Relaxed surfaces of BaYGaTaN3 (Cmcm)

Miller indices refer to the conventional cell with roughly a = 4.0 Å, b = 29.7 Å, c = 4.2 Å. A slab's termination, or an adsorbate's site, needn't be the most stable one. Unless it was free, the lattice is the bulk crystal's, which may come from another functional.

A (010) slab (2 Ba, 2 Ga, 6 N, 2 Ta and 2 Y atoms), relaxed in RPBE:
14
Lattice="3.9704 0 0 0 4.151 0 0 0 27.9061" pbc="T T F"
Ba 0 1.038 7.685
N 1.985 3.113 7.851
Ta 1.985 3.113 9.746
N 1.985 1.038 10.171
N 0 3.113 10.336
Y 0 1.038 11.455
Ga 1.985 3.113 13.317
Ga 1.985 1.038 14.589
Y 0 3.113 16.451
N 0 1.038 17.57
N 1.985 3.113 17.735
Ta 1.985 1.038 18.16
N 1.985 1.038 20.055
Ba 0 3.113 20.221

A (010) slab with H added as an adsorbate (4 Ba, 4 Ga, 1 H, 12 N, 4 Ta and 4 Y atoms), relaxed in RPBE with the first 18 atoms held:
29
Lattice="3.9704 4.151 0 -3.9704 4.151 0 0 0 27.9061" pbc="T T F"
Ba 0 1.038 6.435
Ba 0 5.189 6.435
N -1.985 3.113 6.601
N 1.985 3.113 6.601
Ta -1.985 3.113 8.496
Ta 1.985 3.113 8.496
N -1.985 5.189 8.921
N 1.985 5.189 8.921
N 0 3.113 9.086
N 0 7.264 9.086
Y 0 1.038 10.205
Y 0 5.189 10.205
Ga -1.985 3.113 12.067
Ga 1.985 3.113 12.067
Ga -1.985 5.189 13.339
Ga 1.985 5.189 13.339
Y 0 3.113 15.201
Y 0 7.264 15.201
N 0.009 1.038 16.374
N -0.011 5.189 16.377
N -1.986 3.13 16.531
N 1.985 3.097 16.531
Ta -1.986 5.189 16.868
Ta 1.985 5.189 16.902
N 1.987 5.189 18.794
Ba -0.001 3.115 18.943
N -1.986 5.189 18.852
Ba -0.001 7.263 18.943
H -2.002 5.189 19.882

A (010) slab with O added as an adsorbate (4 Ba, 4 Ga, 12 N, 1 O, 4 Ta and 4 Y atoms), relaxed in RPBE with the first 18 atoms held:
29
Lattice="3.9704 4.151 0 -3.9704 4.151 0 0 0 27.9061" pbc="T T F"
Ba 0 1.038 6.435
Ba 0 5.189 6.435
N -1.985 3.113 6.601
N 1.985 3.113 6.601
Ta -1.985 3.113 8.496
Ta 1.985 3.113 8.496
N -1.985 5.189 8.921
N 1.985 5.189 8.921
N 0 3.113 9.086
N 0 7.264 9.086
Y 0 1.038 10.205
Y 0 5.189 10.205
Ga -1.985 3.113 12.067
Ga 1.985 3.113 12.067
Ga -1.985 5.189 13.339
Ga 1.985 5.189 13.339
Y 0 3.113 15.201
Y 0 7.264 15.201
N 0.001 1.037 16.296
N -0.001 5.188 16.296
N -1.985 3.118 16.491
N 1.985 3.115 16.454
Ta -1.985 5.186 16.886
Ta 1.985 5.176 16.912
N -1.985 5.206 18.778
N 1.985 5.16 18.808
Ba -0.031 3.148 19.104
Ba 0.031 7.298 19.104
O -1.985 4.952 20.155
